Relaxed structures: R-3c Al2O3(0001) on P63/mmc InSe(0001)

3 cells of Al2O3(0001) on 4 of InSe(0001), with [1-100] along [11-20]; the film is strained by −2.1% and −2.1% in the plane and +1.1% along its normal. The learned potential PET-MAD placed the film on the substrate, for up to three pairs of terminations. DFT then relaxed up to 6 Å on each side of the interface, with the rest of the substrate held and the rest of the film rigid, and the same atoms of each slab alone.

The interface (48 Al, 24 In, 72 O and 24 Se atoms), relaxed in r2SCAN+rVV10:
168
Lattice="8.0513 0 0 -4.0256 6.9726 0 0 0 53.76" pbc="T T F"
Se 0.006 2.33 6.512
Se 4.032 2.33 6.512
Se -2.006 5.816 6.512
Se 2.019 5.816 6.512
In 2.019 1.17 7.781
In 6.044 1.17 7.781
In 0.006 4.656 7.781
In 4.032 4.656 7.781
In 2.013 1.162 10.579
In 6.038 1.162 10.579
In 0 4.648 10.579
In 4.026 4.648 10.579
Se 0 2.324 11.847
Se 4.026 2.324 11.847
Se -2.013 5.81 11.847
Se 2.013 5.81 11.847
Se 2.013 1.162 14.976
Se 6.038 1.162 14.976
Se 0 4.648 14.976
Se 4.026 4.648 14.976
In 0 2.324 16.244
In 4.026 2.324 16.244
In -2.013 5.81 16.244
In 2.013 5.81 16.244
In 0 2.324 19.035
In 4.026 2.324 19.035
In -2.013 5.81 19.035
In 2.013 5.81 19.035
Se 2.013 1.162 20.302
Se 6.038 1.162 20.302
Se 0 4.648 20.302
Se 4.026 4.648 20.302
Se 0 2.324 23.431
Se 4.026 2.324 23.431
Se -2.013 5.81 23.431
Se 2.013 5.81 23.431
In 2.005 1.162 24.68
In 6.034 1.164 24.711
In 4.025 4.639 24.697
In 0.005 4.656 24.692
In 1.966 1.097 27.446
In 6.059 1.141 27.51
In 4.062 4.619 27.486
In -0.002 4.652 27.476
Se 3.969 2.238 28.72
Se 0.008 2.339 28.737
Se 2.077 5.786 28.747
Se -2.006 5.785 28.775
Al 3.359 1.475 31.38
Al 3.311 6.086 31.434
Al -0.678 3.76 31.551
O 1.927 2.299 31.715
O 3.309 4.43 31.714
O -2.099 4.629 31.725
O 0.775 4.579 31.706
O -0.726 6.791 31.707
O -3.28 6.881 31.701
O 1.92 6.967 31.745
O -0.73 2.103 31.757
O 4.8 2.241 31.773
Al 0.663 1.433 32.644
Al 0.647 6.107 32.644
Al 4.68 3.775 32.66
Al 6.021 1.443 32.927
Al 2.003 3.768 32.892
Al -2.033 6.103 32.881
O 4.684 0.565 33.92
O 1.906 0.715 33.899
O 7.453 0.723 33.915
O 0.659 2.902 33.895
O 5.939 3.047 33.917
O 3.421 3.057 33.913
O 4.687 5.224 33.9
O -0.606 5.369 33.886
O 1.907 5.364 33.9
Al 3.336 1.448 34.788
Al -0.684 3.773 34.799
Al 3.339 6.091 34.791
Al 0.653 1.443 35.236
Al 4.681 3.77 35.24
Al 0.657 6.098 35.235
O 3.339 0.015 36.102
O 2.099 2.162 36.102
O 4.579 2.163 36.102
O -0.686 2.339 36.102
O -1.927 4.486 36.102
O 0.553 4.487 36.102
O 3.339 4.663 36.102
O -3.473 6.811 36.102
O 2.099 6.811 36.102
Al 6.023 1.446 36.965
Al 1.997 3.771 36.965
Al -2.028 6.095 36.965
Al 3.339 1.446 37.422
Al -0.687 3.771 37.422
Al 3.339 6.095 37.422
O 1.997 0.554 38.285
O 4.783 0.731 38.285
O 7.263 0.731 38.285
O 6.022 2.878 38.285
O 0.757 3.055 38.285
O 3.237 3.055 38.285
O 1.997 5.202 38.285
O -0.789 5.379 38.285
O 4.783 5.379 38.285
Al 0.655 1.446 39.149
Al 4.681 3.77 39.149
Al 0.655 6.095 39.149
Al 6.023 1.446 39.604
Al 1.997 3.771 39.604
Al -2.028 6.095 39.604
O 0.655 0.015 40.468
O -0.585 2.162 40.468
O 1.895 2.163 40.468
O 4.681 2.339 40.468
O -2.131 4.487 40.468
O 3.441 4.486 40.468
O 0.655 4.663 40.468
O -0.585 6.811 40.468
O 1.895 6.811 40.468
Al 3.339 1.446 41.331
Al -0.686 3.771 41.331
Al 3.339 6.095 41.331
Al 0.655 1.446 41.788
Al 4.681 3.771 41.788
Al 0.655 6.095 41.788
O 7.364 0.554 42.651
O 2.099 0.731 42.651
O 4.579 0.731 42.651
O 3.339 2.878 42.651
O 0.553 3.055 42.651
O 6.125 3.055 42.651
O -0.687 5.202 42.651
O 2.099 5.379 42.651
O 4.579 5.379 42.651
Al 6.023 1.446 43.52
Al 1.997 3.77 43.52
Al -2.029 6.095 43.52
Al 3.339 1.446 43.958
Al -0.686 3.77 43.958
Al 3.339 6.094 43.958
O -0.769 2.17 44.846
O 4.767 2.175 44.845
O 1.995 2.318 44.845
O 0.742 4.499 44.845
O 3.256 4.494 44.846
O -2.031 4.642 44.845
O -3.284 6.823 44.845
O -0.769 6.818 44.846
O 1.995 6.966 44.845
Al 0.655 1.447 45.855
Al 4.681 3.771 45.855
Al 0.655 6.095 45.855
Al 6.023 1.447 46.104
Al 1.997 3.771 46.104
Al -2.028 6.095 46.104
O 4.754 0.584 47.022
O 1.883 0.652 47.024
O 7.404 0.78 47.023
O 0.728 2.908 47.022
O 5.909 2.976 47.024
O 3.378 3.104 47.023
O 4.754 5.233 47.022
O 1.884 5.3 47.024
O -0.648 5.428 47.023
Al 3.339 1.447 47.261
Al -0.687 3.771 47.261
Al 3.339 6.095 47.261

The strained slab of R-3c Al2O3(0001) alone (48 Al and 72 O atoms), relaxed in r2SCAN+rVV10:
120
Lattice="8.0513 0 0 -4.0256 6.9726 0 0 0 28.8" pbc="T T F"
Al 3.342 1.418 6.534
Al -0.684 3.742 6.534
Al 3.342 6.067 6.534
O -0.722 2.084 6.749
O 4.797 2.214 6.748
O 1.925 2.28 6.749
O 3.304 4.409 6.749
O 0.771 4.538 6.749
O -2.101 4.604 6.749
O -0.722 6.733 6.749
O -3.254 6.863 6.749
O 1.925 6.928 6.749
Al 0.658 1.418 7.666
Al 4.684 3.742 7.666
Al 0.658 6.067 7.666
Al 6.026 1.418 7.916
Al 2 3.742 7.915
Al -2.025 6.066 7.916
O 4.687 0.545 8.928
O 1.914 0.69 8.927
O 7.451 0.695 8.928
O 0.662 2.869 8.928
O 3.426 3.019 8.928
O 5.939 3.014 8.928
O 4.687 5.193 8.927
O -0.6 5.343 8.927
O 1.913 5.338 8.927
Al 3.342 1.418 9.819
Al -0.684 3.742 9.819
Al 3.342 6.066 9.819
Al 0.658 1.418 10.256
Al 4.684 3.742 10.256
Al 0.658 6.066 10.256
O 2.102 2.134 11.126
O 4.582 2.134 11.126
O -0.683 2.311 11.126
O -1.924 4.458 11.126
O 0.556 4.458 11.126
O 3.342 4.635 11.126
O -3.469 6.782 11.126
O 2.102 6.782 11.126
O -0.683 6.959 11.126
Al 6.026 1.418 11.989
Al 2 3.742 11.989
Al -2.025 6.066 11.989
Al 3.342 1.418 12.446
Al -0.684 3.742 12.446
Al 3.342 6.066 12.446
O 2 0.525 13.309
O 4.786 0.702 13.308
O 7.266 0.702 13.308
O 6.026 2.849 13.309
O 0.76 3.026 13.308
O 3.24 3.026 13.308
O 2 5.173 13.309
O -0.786 5.351 13.308
O 4.786 5.35 13.308
Al 0.658 1.417 14.172
Al 4.684 3.742 14.172
Al 0.658 6.066 14.172
Al 6.026 1.418 14.628
Al 2 3.742 14.628
Al -2.025 6.066 14.628
O -0.582 2.134 15.492
O 1.898 2.134 15.492
O 4.684 2.311 15.492
O -2.128 4.458 15.492
O 3.444 4.458 15.492
O 0.659 4.635 15.492
O -0.582 6.782 15.492
O 1.898 6.782 15.492
O -3.367 6.959 15.492
Al 3.342 1.418 16.355
Al -0.683 3.742 16.355
Al 3.342 6.066 16.355
Al 0.658 1.418 16.812
Al 4.684 3.742 16.812
Al 0.658 6.066 16.812
O 7.367 0.525 17.675
O 2.102 0.702 17.675
O 4.582 0.702 17.675
O 3.342 2.849 17.675
O 0.556 3.026 17.675
O 6.128 3.026 17.675
O -0.684 5.173 17.675
O 2.102 5.35 17.675
O 4.582 5.351 17.675
Al 6.026 1.417 18.543
Al 2 3.742 18.543
Al -2.025 6.066 18.543
Al 3.342 1.417 18.981
Al -0.683 3.741 18.981
Al 3.342 6.066 18.981
O -0.766 2.141 19.869
O 4.77 2.146 19.869
O 1.998 2.289 19.869
O 0.745 4.471 19.869
O 3.259 4.465 19.869
O -2.028 4.614 19.869
O -3.281 6.795 19.869
O -0.766 6.789 19.869
O 1.998 6.938 19.869
Al 0.658 1.418 20.879
Al 4.684 3.742 20.879
Al 0.658 6.066 20.879
Al 6.026 1.418 21.128
Al 2 3.742 21.128
Al -2.025 6.066 21.128
O 1.887 0.623 22.048
O 4.757 0.555 22.046
O 7.407 0.751 22.047
O 0.731 2.88 22.046
O 5.912 2.947 22.048
O 3.381 3.075 22.047
O 4.757 5.204 22.046
O 1.887 5.272 22.048
O -0.645 5.4 22.047
Al 3.342 1.418 22.284
Al -0.684 3.743 22.284
Al 3.342 6.067 22.284
